Relaxed crystal structures

CuNiTe (P4/nmm), relaxed in r2SCAN:
{"group": "P4/nmm", "origin": 1, "cell": {"a": 4.069, "c": 5.78}, "sites": [["Ni", "2a", 0, 0, 0], ["Cu", "2c", 0, 0.5, 0.2646], ["Te", "2c", 0, 0.5, 0.7251]]}

Ni3Cu2Pb (P4/nmm), relaxed in r2SCAN:
{"group": "P4/nmm", "origin": 1, "cell": {"a": 3.493, "c": 14.136}, "sites": [["Ni", "2a", 0, 0, 0], ["Ni", "2c", 0, 0.5, 0.1212], ["Ni", "2c", 0, 0.5, 0.8797], ["Cu", "4f", 0, 0, 0.2477], ["Pb", "2c", 0, 0.5, 0.4068]]}

Ni3Ir2Cu2Pb (P4/nmm), relaxed in r2SCAN:
{"group": "P4/nmm", "origin": 1, "cell": {"a": 3.689, "c": 17.201}, "sites": [["Ni", "2c", 0, 0.5, -0.0001], ["Ir", "4f", 0, 0, 0.1052], ["Ni", "2c", 0, 0.5, 0.2083], ["Ni", "2c", 0, 0.5, 0.7926], ["Cu", "4f", 0, 0, 0.3054], ["Pb", "2c", 0, 0.5, 0.4291]]}

MoNi4Cu2Pb (I-4m2), relaxed in r2SCAN:
{"group": "I-4m2", "cell": {"a": 3.545, "c": 35.655}, "sites": [["Ni", "2a", 0, 0, 0], ["Ni", "2b", 0, 0, 0.5], ["Mo", "4f", 0, 0.5, 0.0517], ["Ni", "4f", 0, 0.5, 0.9478], ["Ni", "4e", 0, 0, 0.1014], ["Ni", "4e", 0, 0, 0.399], ["Cu", "4f", 0, 0.5, 0.1523], ["Cu", "4f", 0, 0.5, 0.8494], ["Pb", "4e", 0, 0, 0.2139]]}

MoNi4Cu2Bi (I-4m2), relaxed in r2SCAN:
{"group": "I-4m2", "cell": {"a": 3.555, "c": 35.966}, "sites": [["Ni", "2a", 0, 0, 0], ["Ni", "2b", 0, 0, 0.5], ["Mo", "4f", 0, 0.5, 0.0511], ["Ni", "4f", 0, 0.5, 0.9486], ["Ni", "4e", 0, 0, 0.1004], ["Ni", "4e", 0, 0, 0.4007], ["Cu", "4f", 0, 0.5, 0.1504], ["Cu", "4f", 0, 0.5, 0.8511], ["Bi", "4e", 0, 0, 0.209]]}

MoNi4Cu2Tl (I-4m2), relaxed in r2SCAN:
{"group": "I-4m2", "cell": {"a": 3.545, "c": 35.14}, "sites": [["Ni", "2a", 0, 0, 0], ["Ni", "2b", 0, 0, 0.5], ["Mo", "4f", 0, 0.5, 0.0524], ["Ni", "4f", 0, 0.5, 0.947], ["Ni", "4e", 0, 0, 0.1027], ["Ni", "4e", 0, 0, 0.3972], ["Cu", "4f", 0, 0.5, 0.1541], ["Cu", "4f", 0, 0.5, 0.8474], ["Tl", "4e", 0, 0, 0.2168]]}

Tl (Fm-3m), relaxed in r2SCAN:
{"group": "Fm-3m", "cell": {"a": 4.921}, "sites": [["Tl", "4a", 0, 0, 0]]}

NaMoNi4Cu2 (I-4m2), relaxed in r2SCAN:
{"group": "I-4m2", "cell": {"a": 3.534, "c": 37.42}, "sites": [["Ni", "2a", 0, 0, 0], ["Ni", "2b", 0, 0, 0.5], ["Mo", "4f", 0, 0.5, 0.0493], ["Ni", "4f", 0, 0.5, 0.95], ["Ni", "4e", 0, 0, 0.0969], ["Ni", "4e", 0, 0, 0.4031], ["Cu", "4f", 0, 0.5, 0.1451], ["Cu", "4f", 0, 0.5, 0.8565], ["Na", "4e", 0, 0, 0.2086]]}

VNi4Cu2Pb (I-4m2), relaxed in r2SCAN:
{"group": "I-4m2", "cell": {"a": 3.509, "c": 35.425}, "sites": [["Ni", "2a", 0, 0, 0], ["Ni", "2b", 0, 0, 0.5], ["V", "4f", 0, 0.5, 0.0499], ["Ni", "4f", 0, 0.5, 0.9496], ["Ni", "4e", 0, 0, 0.0984], ["Ni", "4e", 0, 0, 0.4019], ["Cu", "4f", 0, 0.5, 0.1496], ["Cu", "4f", 0, 0.5, 0.8517], ["Pb", "4e", 0, 0, 0.2124]]}

V3Ni10Cu5Pb2 (P-4m2), relaxed in r2SCAN:
{"group": "P-4m2", "cell": {"a": 3.525, "c": 21.167}, "sites": [["V", "1a", 0, 0, 0], ["Cu", "1b", 0.5, 0.5, 0], ["Ni", "2g", 0, 0.5, 0.0837], ["Ni", "2g", 0, 0.5, 0.9163], ["V", "2f", 0.5, 0.5, 0.1675], ["Ni", "2e", 0, 0, 0.1681], ["Ni", "2g", 0, 0.5, 0.248], ["Ni", "2g", 0, 0.5, 0.7526], ["Cu", "2e", 0, 0, 0.3312], ["Cu", "2f", 0.5, 0.5, 0.3332], ["Pb", "2g", 0, 0.5, 0.4379]]}

V3Ni10Cu5Pb2 (Pmm2), relaxed in r2SCAN:
{"group": "Pmm2", "cell": {"a": 3.481, "b": 3.513, "c": 21.488}, "sites": [["V", "1a", 0, 0, 0], ["Ni", "1d", 0.5, 0.5, 0.0002], ["Ni", "1b", 0, 0.5, 0.0831], ["Ni", "1c", 0.5, 0, 0.0834], ["V", "1d", 0.5, 0.5, 0.1648], ["Ni", "1a", 0, 0, 0.1672], ["Ni", "1b", 0, 0.5, 0.2491], ["Cu", "1c", 0.5, 0, 0.2518], ["Cu", "1a", 0, 0, 0.3345], ["Cu", "1d", 0.5, 0.5, 0.3365], ["Pb", "1b", 0, 0.5, 0.4404], ["Pb", "1c", 0.5, 0, 0.566], ["Cu", "1d", 0.5, 0.5, 0.6694], ["Cu", "1a", 0, 0, 0.6719], ["Ni", "1b", 0, 0.5, 0.7551], ["Ni", "1c", 0.5, 0, 0.7543], ["Ni", "1a", 0, 0, 0.8339], ["V", "1d", 0.5, 0.5, 0.8347], ["Ni", "1b", 0, 0.5, 0.9178], ["Ni", "1c", 0.5, 0, 0.918]]}

V3Ni10Cu5Pb2 (Amm2), relaxed in r2SCAN:
{"group": "Amm2", "cell": {"a": 3.512, "b": 3.507, "c": 84.792}, "sites": [["Cu", "2a", 0, 0, 0], ["Cu", "2b", 0.5, 0, 0.5], ["Cu", "2a", 0, 0, 0.5214], ["Cu", "2b", 0.5, 0, 0.0216], ["Ni", "2a", 0, 0, 0.0427], ["Ni", "2b", 0.5, 0, 0.5427], ["V", "2a", 0, 0, 0.5629], ["Ni", "2b", 0.5, 0, 0.0625], ["Ni", "2a", 0, 0, 0.0838], ["Ni", "2b", 0.5, 0, 0.5838], ["Ni", "2a", 0, 0, 0.6045], ["V", "2b", 0.5, 0, 0.1046], ["Ni", "2a", 0, 0, 0.1255], ["Ni", "2b", 0.5, 0, 0.6255], ["V", "2a", 0, 0, 0.6464], ["Ni", "2b", 0.5, 0, 0.1464], ["Ni", "2a", 0, 0, 0.1673], ["Ni", "2b", 0.5, 0, 0.6673], ["Ni", "2a", 0, 0, 0.6882], ["V", "2b", 0.5, 0, 0.1882], ["Ni", "2a", 0, 0, 0.2091], ["Ni", "2b", 0.5, 0, 0.7091], ["V", "2a", 0, 0, 0.73], ["Ni", "2b", 0.5, 0, 0.23], ["Ni", "2a", 0, 0, 0.2508], ["Ni", "2b", 0.5, 0, 0.7508], ["Ni", "2a", 0, 0, 0.772], ["V", "2b", 0.5, 0, 0.2717], ["Ni", "2a", 0, 0, 0.2919], ["Ni", "2b", 0.5, 0, 0.7918], ["Cu", "2a", 0, 0, 0.813], ["Cu", "2b", 0.5, 0, 0.3132], ["Cu", "2a", 0, 0, 0.3348], ["Cu", "2b", 0.5, 0, 0.8346], ["Cu", "2a", 0, 0, 0.8561], ["Cu", "2b", 0.5, 0, 0.3564], ["Pb", "2a", 0, 0, 0.3828], ["Pb", "2b", 0.5, 0, 0.9139], ["Pb", "2a", 0, 0, 0.4422], ["Pb", "2b", 0.5, 0, 0.9736]]}
